Relaxed structures from a DFT study of these cases:
- MoCl5 adsorbed on a full inhibitor layer of isopropanol (bound by iPrOH → C3H7O* + ½ H2; 4.0 per nm²) on bare W(110)
- MoCl5 adsorbed on a full inhibitor layer of isopropanol (bound by iPrOH → C3H7O* + ½ H2; 4.0 per nm²), less one molecule per cell, on bare W(110)
- the reaction MoCl5 → MoCl4* + Cl* at a full inhibitor layer of isopropanol (bound by iPrOH → C3H7O* + ½ H2; 4.0 per nm²), less one molecule per cell, on bare W(110)

They can include metastable forms and reference structures, such as a clean host or a free molecule. Learned potentials proposed many of the starting structures, and made any amorphous part.

A slab (C18Cl5H42MoO6W84, net moment 0.9 μB), relaxed in r2SCAN+rVV10 with the first 42 atoms held:
156
Lattice="12.9382 0 0 -5.9863 11.47 0 0 0 27.5" pbc="T T F"
W 3.862 0.273 6
W 11.586 0.819 6
W 6.373 1.365 6
W 1.159 1.912 6
W 8.883 2.458 6
W 3.669 3.004 6
W -1.545 3.55 6
W 6.179 4.096 6
W 0.965 4.643 6
W 8.69 5.189 6
W 3.476 5.735 6
W -1.738 6.281 6
W 5.986 6.827 6
W 0.772 7.374 6
W 8.497 7.92 6
W 3.283 8.466 6
W -1.931 9.012 6
W 5.793 9.558 6
W 0.579 10.104 6
W -4.635 10.651 6
W 3.09 11.197 6
W 0 0 8.235
W 7.724 0.546 8.235
W 2.51 1.092 8.235
W 10.235 1.639 8.235
W 5.021 2.185 8.235
W -0.193 2.731 8.235
W 7.531 3.277 8.235
W 2.317 3.823 8.235
W 10.042 4.37 8.235
W 4.828 4.916 8.235
W -0.386 5.462 8.235
W 7.338 6.008 8.235
W 2.124 6.554 8.235
W -3.09 7.101 8.235
W 4.635 7.647 8.235
W -0.579 8.193 8.235
W 7.145 8.739 8.235
W 1.931 9.285 8.235
W -3.283 9.832 8.235
W 4.441 10.378 8.235
W -0.772 10.924 8.235
W -1.758 6.303 10.419
W 5.983 6.812 10.437
W 3.866 0.281 10.472
W 11.589 0.822 10.483
W 6.374 1.368 10.49
W 1.167 1.925 10.497
W 8.89 2.457 10.498
W 3.677 2.996 10.461
W -1.55 3.553 10.477
W 6.171 4.074 10.471
W 0.972 4.633 10.455
W 8.677 5.168 10.466
W 3.465 5.719 10.486
W 0.76 7.353 10.462
W 8.496 7.933 10.475
W 3.286 8.449 10.489
W -1.927 9.017 10.505
W 5.78 9.561 10.48
W 0.569 10.085 10.477
W -4.633 10.652 10.508
W 3.102 11.2 10.469
W 7.747 0.443 12.581
W 2.567 1.105 12.626
W 9.985 4.421 12.615
W 4.825 4.958 12.581
W -0.461 5.477 12.57
W 7.282 5.945 12.586
W -3.168 7.071 12.635
W 7.12 8.643 12.6
W 1.943 9.234 12.553
W 10.19 1.591 12.671
W 5.054 2.094 12.684
W -0.197 2.787 12.703
W 2.093 6.491 12.711
W 4.643 7.654 12.691
W -0.578 8.237 12.72
W -3.315 9.881 12.698
W 4.513 10.425 12.707
W -0.738 10.914 12.705
W 6.929 11.437 12.672
W 7.486 3.288 12.763
W 2.351 3.779 12.764
O 9.309 3.114 14.113
O -4.119 8.453 14.054
O -4.323 11.365 14.142
O 4.17 9.008 14.287
O 6.229 2.623 14.419
O -0.623 9.665 14.426
Cl -1.149 6.699 14.654
Mo 0.64 4.881 14.845
H 4.694 5 14.761
H 6.801 0.403 15.047
H 1.359 9.433 14.978
Cl -0.564 2.746 15.107
Cl 2.102 6.781 15.121
Cl 2.552 3.594 15.224
H 6.7 7.28 15.219
H 1.525 1.544 15.306
H 3.833 0.728 15.377
H 9.835 5.311 15.438
H 8.158 6.303 15.446
H 5.875 9.303 15.365
C 0.409 9.771 15.441
C 1.715 0.499 15.508
H 6.327 5.152 15.489
C 8.518 8.404 15.493
H 4.487 11.32 15.49
H 4.607 2.65 15.601
C 5.571 3.149 15.603
C 9.049 3.323 15.562
H 7.992 3.569 15.568
C 5.371 4.64 15.563
C 4.802 9.205 15.582
H 7.961 9.322 15.651
H 8.754 1.22 15.834
C 7.643 7.212 15.763
H -2.363 8.929 15.847
H 6.641 11.345 15.848
C 0.556 11.203 15.875
H 4.736 7.092 16.046
C 3.092 0.361 16.09
C 9.811 4.483 16.145
C 4.281 10.489 16.166
H 5.602 0.086 16.298
H 10.353 1.811 16.326
C 9.291 2.04 16.303
C -3.169 8.388 16.338
H 3.201 10.414 16.297
H -2.649 10.802 16.339
C 0.605 0.026 16.417
H -2.109 4.238 16.433
H 4.862 4.959 16.476
H -2.828 7.375 16.544
H -0.042 7.88 16.485
C 4.563 8.051 16.528
H 1.322 11.277 16.648
C 0.138 8.931 16.679
H 7.436 7.132 16.833
H 6.711 1.838 16.932
C 6.227 2.805 16.942
H 3.545 8.061 16.915
H 3.148 0.964 17.001
H 9.284 4.823 17.041
H -5.139 10.594 16.98
H 0.41 0.823 17.139
H 4.738 10.693 17.137
H -0.701 9.343 17.243
H 8.95 2.145 17.335
H 6.948 3.557 17.265
Cl 0.26 5.104 17.258
H -3.378 8.868 17.298
H 1.021 8.987 17.321
H 5.25 8.146 17.373
H 5.434 2.778 17.694

A slab (C15Cl5H35MoO5W84, net moment 2.9 μB), relaxed in r2SCAN+rVV10 with the first 42 atoms held:
145
Lattice="12.9382 0 0 -5.9863 11.47 0 0 0 25" pbc="T T F"
W 3.862 0.273 6
W 11.586 0.819 6
W 6.373 1.365 6
W 1.159 1.912 6
W 8.883 2.458 6
W 3.669 3.004 6
W -1.545 3.55 6
W 6.179 4.096 6
W 0.965 4.643 6
W 8.69 5.189 6
W 3.476 5.735 6
W -1.738 6.281 6
W 5.986 6.827 6
W 0.772 7.374 6
W 8.497 7.92 6
W 3.283 8.466 6
W -1.931 9.012 6
W 5.793 9.558 6
W 0.579 10.104 6
W -4.635 10.651 6
W 3.09 11.197 6
W 0 0 8.235
W 7.724 0.546 8.235
W 2.51 1.092 8.235
W 10.235 1.639 8.235
W 5.021 2.185 8.235
W -0.193 2.731 8.235
W 7.531 3.277 8.235
W 2.317 3.823 8.235
W 10.042 4.37 8.235
W 4.828 4.916 8.235
W -0.386 5.462 8.235
W 7.338 6.008 8.235
W 2.124 6.554 8.235
W -3.09 7.101 8.235
W 4.635 7.647 8.235
W -0.579 8.193 8.235
W 7.145 8.739 8.235
W 1.931 9.285 8.235
W -3.283 9.832 8.235
W 4.441 10.378 8.235
W -0.772 10.924 8.235
W 3.861 0.278 10.441
W 11.582 0.821 10.463
W 6.375 1.368 10.492
W 1.152 1.894 10.474
W 8.877 2.454 10.474
W 3.669 3 10.484
W -1.55 3.541 10.488
W 6.175 4.093 10.487
W 0.961 4.63 10.463
W 8.686 5.178 10.46
W 3.477 5.745 10.467
W -1.736 6.271 10.479
W 5.981 6.822 10.459
W 0.774 7.386 10.469
W 8.496 7.918 10.476
W 3.291 8.467 10.493
W -1.934 9.008 10.477
W 5.788 9.563 10.486
W 0.581 10.101 10.471
W -4.641 10.657 10.488
W 3.083 11.178 10.495
W 10.159 1.575 12.627
W 4.956 2.142 12.644
W -0.288 2.765 12.638
W 2.285 3.807 12.604
W -0.367 5.515 12.638
W 7.352 6.008 12.591
W 2.116 6.438 12.589
W 7.178 8.711 12.646
W -3.217 9.87 12.598
W 4.504 10.431 12.65
W -0.817 10.902 12.592
W -0.008 0.019 12.708
W 7.72 0.549 12.662
W 2.497 1.126 12.671
W 7.548 3.319 12.69
W 9.968 4.376 12.676
W 4.854 4.956 12.682
W -3.103 7.097 12.668
W 4.679 7.588 12.684
W -0.539 8.142 12.664
W 1.954 9.24 12.721
O 3.761 9.045 14.046
O 5.796 3.476 14.072
O -1.248 4.247 14.073
O -4.048 8.578 14.054
O 1.352 0.467 14.343
Cl 6.087 0.335 14.747
Cl 0.681 8.523 14.888
H 2.659 2.817 15.111
H 0.348 2.038 15.193
C 1.131 1.324 15.499
C -1.429 4.506 15.52
H -2.109 5.367 15.538
C -4.113 8.685 15.515
C 3.715 9.137 15.529
H 9.928 3.045 15.605
C 5.73 3.405 15.564
H 4.074 4.792 15.592
H 0.313 5.767 15.647
H 7.079 7.427 15.574
H -2.202 9.633 15.632
H 4.844 10.959 15.582
H 7.64 2.396 15.667
H 2.928 7.124 15.66
H -4.655 9.616 15.693
H 2.797 9.678 15.735
H 5.134 2.518 15.783
H 5.823 9.483 15.753
C 2.391 2.07 15.869
H 7.709 4.155 15.915
H 5.67 5.513 15.886
H 8.603 6.572 15.858
H -2.15 7.86 15.853
H 3.218 1.366 15.974
H 4.66 7.278 16.001
C 4.874 9.956 16.017
C 7.126 3.25 16.11
C 10.839 3.307 16.149
H 0.609 4.072 16.073
C 5.044 4.64 16.076
C -0.11 4.889 16.141
C 8.059 7.5 16.055
C 3.688 7.756 16.122
C -2.717 8.765 16.083
H 11.497 2.437 16.156
H 6.771 11.33 16.384
C 0.651 0.496 16.669
Mo -0.082 10.167 16.729
H 2.265 2.575 16.83
H 7.918 7.607 17.133
H 4.805 10.051 17.103
H -4.518 11.355 17.062
H 7.075 3.082 17.188
H 10.569 3.54 17.181
H 4.884 4.55 17.153
H -0.264 5.14 17.193
H 3.462 7.835 17.188
H -2.767 8.888 17.165
H 0.32 1.155 17.475
Cl 1.883 11.154 17.462
Cl 4.513 0.135 17.931
Cl -0.105 8.339 18.176

A slab (C15Cl5H35MoO5W84, net moment 0.8 μB), relaxed in r2SCAN+rVV10 with the first 42 atoms held:
145
Lattice="12.9382 0 0 -5.9863 11.47 0 0 0 25" pbc="T T F"
W 3.862 0.273 6
W 11.586 0.819 6
W 6.373 1.365 6
W 1.159 1.912 6
W 8.883 2.458 6
W 3.669 3.004 6
W -1.545 3.55 6
W 6.179 4.096 6
W 0.965 4.643 6
W 8.69 5.189 6
W 3.476 5.735 6
W -1.738 6.281 6
W 5.986 6.827 6
W 0.772 7.374 6
W 8.497 7.92 6
W 3.283 8.466 6
W -1.931 9.012 6
W 5.793 9.558 6
W 0.579 10.104 6
W -4.635 10.651 6
W 3.09 11.197 6
W 0 0 8.235
W 7.724 0.546 8.235
W 2.51 1.092 8.235
W 10.235 1.639 8.235
W 5.021 2.185 8.235
W -0.193 2.731 8.235
W 7.531 3.277 8.235
W 2.317 3.823 8.235
W 10.042 4.37 8.235
W 4.828 4.916 8.235
W -0.386 5.462 8.235
W 7.338 6.008 8.235
W 2.124 6.554 8.235
W -3.09 7.101 8.235
W 4.635 7.647 8.235
W -0.579 8.193 8.235
W 7.145 8.739 8.235
W 1.931 9.285 8.235
W -3.283 9.832 8.235
W 4.441 10.378 8.235
W -0.772 10.924 8.235
W 3.838 0.289 10.445
W 11.584 0.815 10.47
W 6.366 1.364 10.482
W 1.142 1.902 10.487
W 8.882 2.446 10.46
W 3.661 3.009 10.47
W -1.546 3.548 10.482
W 6.166 4.073 10.523
W 0.966 4.638 10.46
W 8.676 5.169 10.472
W 3.476 5.738 10.457
W -1.744 6.278 10.474
W 5.989 6.807 10.475
W 0.779 7.395 10.467
W 8.495 7.918 10.482
W 3.298 8.464 10.487
W -1.945 9 10.474
W 5.788 9.55 10.479
W 0.6 10.104 10.458
W -4.646 10.646 10.499
W 3.088 11.175 10.473
W 10.221 1.595 12.588
W -0.276 2.796 12.648
W 2.32 3.832 12.599
W -0.351 5.536 12.64
W 7.343 5.993 12.62
W 2.115 6.465 12.579
W -0.538 8.133 12.634
W 4.485 10.413 12.636
W -0.827 10.933 12.554
W 7.69 0.521 12.689
W 2.421 1.165 12.663
W 4.921 2.128 12.722
W 7.637 3.27 12.728
W 10.047 4.367 12.664
W 4.801 4.924 12.683
W -3.132 7.081 12.667
W 4.636 7.636 12.659
W 7.172 8.682 12.668
W -3.24 9.801 12.665
W 6.914 11.436 12.684
W 1.932 9.276 12.761
O -1.208 4.326 14.13
O 6.581 4.656 14.083
O 3.705 9.03 14.086
O -4.133 8.528 14.173
O 1.175 0.559 14.312
Mo 6.149 0.216 14.823
Cl 0.541 9.018 14.815
Cl -2.071 10.723 14.81
Cl 8.203 1.686 14.884
H -0.004 2.086 15.025
Cl 4.927 2.239 15.162
C 0.69 1.326 15.437
H 8.366 6.079 15.405
H 0.238 6.25 15.436
H 2.309 2.743 15.506
C -1.323 4.758 15.537
H -2.093 5.534 15.495
H 3.154 6.929 15.494
C 3.941 8.947 15.548
H 8.821 4.398 15.61
C 6.713 4.7 15.556
H 5.547 6.504 15.636
H -2.103 8.042 15.615
H 5.011 8.747 15.591
C -4.116 8.827 15.627
H 4.092 11.092 15.646
H 6.727 9.107 15.722
H -3.994 9.906 15.68
H 6.161 11.282 15.752
H 10.456 2.959 15.879
H 6.6 3.669 15.882
H 0.793 4.641 15.929
H 4.62 5.022 15.871
C 8.1 5.154 15.916
C -0.023 5.361 16.015
C 5.569 5.516 16.095
C 1.817 2.018 16.16
H 7.227 7.474 16.201
C 3.196 7.784 16.176
C 7.486 8.524 16.241
C 3.635 10.269 16.199
C -0.082 0.394 16.341
C -2.948 8.134 16.301
H 2.562 10.445 16.275
C -1.774 3.603 16.403
H 2.563 1.294 16.494
H 2.186 8.058 16.47
H -0.925 3.001 16.721
H -3.218 7.142 16.662
H -5.384 11.185 16.852
H 1.429 2.542 17.036
H 8.174 5.294 16.997
H 12.303 0.949 17.1
H -0.129 5.648 17.065
H 3.738 7.469 17.071
H 5.657 5.621 17.179
H -2.611 8.731 17.152
H 4.038 10.268 17.215
Cl 0.269 11.308 17.237
H 10.677 3.989 17.301
H 7.498 8.837 17.289

A slab (C15Cl5H35MoO5W84, net moment 1 μB), relaxed in r2SCAN+rVV10 with the first 42 atoms held:
145
Lattice="12.9382 0 0 -5.9863 11.47 0 0 0 25" pbc="T T F"
W 3.862 0.273 6
W 11.586 0.819 6
W 6.373 1.365 6
W 1.159 1.912 6
W 8.883 2.458 6
W 3.669 3.004 6
W -1.545 3.55 6
W 6.179 4.096 6
W 0.965 4.643 6
W 8.69 5.189 6
W 3.476 5.735 6
W -1.738 6.281 6
W 5.986 6.827 6
W 0.772 7.374 6
W 8.497 7.92 6
W 3.283 8.466 6
W -1.931 9.012 6
W 5.793 9.558 6
W 0.579 10.104 6
W -4.635 10.651 6
W 3.09 11.197 6
W 0 0 8.235
W 7.724 0.546 8.235
W 2.51 1.092 8.235
W 10.235 1.639 8.235
W 5.021 2.185 8.235
W -0.193 2.731 8.235
W 7.531 3.277 8.235
W 2.317 3.823 8.235
W 10.042 4.37 8.235
W 4.828 4.916 8.235
W -0.386 5.462 8.235
W 7.338 6.008 8.235
W 2.124 6.554 8.235
W -3.09 7.101 8.235
W 4.635 7.647 8.235
W -0.579 8.193 8.235
W 7.145 8.739 8.235
W 1.931 9.285 8.235
W -3.283 9.832 8.235
W 4.441 10.378 8.235
W -0.772 10.924 8.235
W 0.959 4.634 10.448
W 3.487 5.748 10.445
W 3.848 0.29 10.452
W 11.572 0.819 10.464
W 6.361 1.358 10.494
W 1.128 1.897 10.472
W 8.874 2.455 10.468
W 3.655 2.991 10.484
W -1.557 3.554 10.483
W 6.171 4.09 10.487
W 8.689 5.18 10.456
W -1.734 6.283 10.471
W 6.003 6.836 10.474
W 0.787 7.396 10.451
W 8.514 7.921 10.476
W 3.318 8.455 10.482
W -1.929 9.032 10.483
W 5.797 9.559 10.504
W 0.591 10.101 10.48
W -4.641 10.662 10.507
W 3.086 11.181 10.465
W 10.209 1.58 12.59
W 4.994 2.178 12.648
W -0.272 2.792 12.648
W 2.29 3.816 12.576
W 4.862 4.934 12.634
W -0.363 5.539 12.591
W 7.357 6.006 12.594
W 2.097 6.453 12.564
W -3.152 7.11 12.646
W -3.269 9.849 12.607
W 0.028 0.105 12.708
W 7.735 0.492 12.722
W 7.577 3.296 12.659
W 9.983 4.387 12.678
W 4.657 7.586 12.745
W -0.548 8.196 12.713
W 7.138 8.718 12.722
W 1.996 9.284 12.692
W 4.539 10.408 12.66
W -0.796 10.909 12.69
W 2.475 1.128 12.771
O 5.82 3.555 14.064
O -1.205 4.296 14.061
O -3.963 8.543 14.13
O 5.407 9.005 14.147
O 1.147 0.536 14.441
Cl 4.267 0.884 14.609
Cl 2.859 7.548 14.575
Mo 0.624 10.115 14.746
Cl 7.734 0.787 15.149
H 0.318 2.305 15.066
Cl -0.436 7.968 15.134
H 3.588 4.04 15.381
H -1.782 5.699 15.393
C 0.754 1.401 15.532
C 5.702 3.614 15.539
C -1.324 4.712 15.472
H 0.732 5.372 15.491
H 4.016 10.804 15.472
H 9.711 3.757 15.629
H 4.611 5.458 15.585
H 8.869 6.44 15.591
C -4.076 8.6 15.605
C 5.455 9.194 15.614
H 7.13 5.206 15.674
H 6.338 9.821 15.722
H -3.559 10.665 15.671
H 11.778 0.461 15.765
H 7.819 3.581 15.842
H 6.332 7.227 15.772
H 7.81 8.804 15.766
H 2.617 2.453 15.851
H 5.607 2.58 15.87
C 4.476 4.419 15.891
C 6.966 4.21 16.09
C 0.027 4.838 16.132
H -2.2 9.578 16.055
C 4.268 9.971 16.134
H 11.055 2.748 16.158
C 10.665 3.765 16.157
C -3.73 7.265 16.223
C -3.27 9.74 16.163
C 5.66 7.88 16.332
H 3.377 9.362 16.27
C -0.295 0.72 16.373
C 1.924 1.822 16.398
H 0.447 3.868 16.383
H -2.656 7.182 16.378
H 4.717 7.361 16.49
H 2.463 0.959 16.787
H -5.868 11.293 16.84
H 4.303 4.386 16.97
H -0.088 5.413 17.054
H 4.529 10.391 17.109
H -0.619 1.385 17.176
H 10.496 4.082 17.189
H 6.896 4.289 17.178
H 8.717 7.181 17.195
H -3.484 9.834 17.232
Cl 0.521 10.156 17.18
H 1.55 2.385 17.255
H 6.105 8.075 17.312
